Relaxed crystal structures

Fe3Rh5 (Cmmm), relaxed in r2SCAN:
{"group": "Cmmm", "cell": {"a": 6.864, "b": 7.96, "c": 3.96}, "sites": [["Fe", "2a", 0, 0, 0], ["Fe", "4j", 0, 0.2768, 0.5], ["Rh", "2b", 0.5, 0, 0], ["Rh", "4e", 0.25, 0.25, 0], ["Rh", "4h", 0.2197, 0, 0.5]]}

Co5Ru3 (Cmmm), relaxed in r2SCAN:
{"group": "Cmmm", "cell": {"a": 7.252, "b": 7.348, "c": 3.667}, "sites": [["Ru", "2a", 0, 0, 0], ["Ru", "4j", 0, 0.254, 0.5], ["Co", "2b", 0.5, 0, 0], ["Co", "4e", 0.25, 0.25, 0], ["Co", "4h", 0.2549, 0, 0.5]]}

Co5Os3 (Cmmm), relaxed in r2SCAN:
{"group": "Cmmm", "cell": {"a": 7.147, "b": 7.335, "c": 3.652}, "sites": [["Os", "2a", 0, 0, 0], ["Os", "4j", 0, 0.2519, 0.5], ["Co", "2b", 0.5, 0, 0], ["Co", "4e", 0.25, 0.25, 0], ["Co", "4h", 0.2554, 0, 0.5]]}

Fe3Co5 (Cmmm), relaxed in r2SCAN:
{"group": "Cmmm", "cell": {"a": 5.664, "b": 7.989, "c": 3.997}, "sites": [["Fe", "2a", 0, 0, 0], ["Fe", "4j", 0, 0.2508, 0.5], ["Co", "2b", 0.5, 0, 0], ["Co", "4e", 0.25, 0.25, 0], ["Co", "4h", 0.2494, 0, 0.5]]}

Fe3Ni5 (Cmmm), relaxed in r2SCAN:
{"group": "Cmmm", "cell": {"a": 7.063, "b": 7.112, "c": 3.51}, "sites": [["Fe", "2a", 0, 0, 0], ["Fe", "4j", 0, 0.2542, 0.5], ["Ni", "2b", 0.5, 0, 0], ["Ni", "4e", 0.25, 0.25, 0], ["Ni", "4h", 0.2501, 0, 0.5]]}
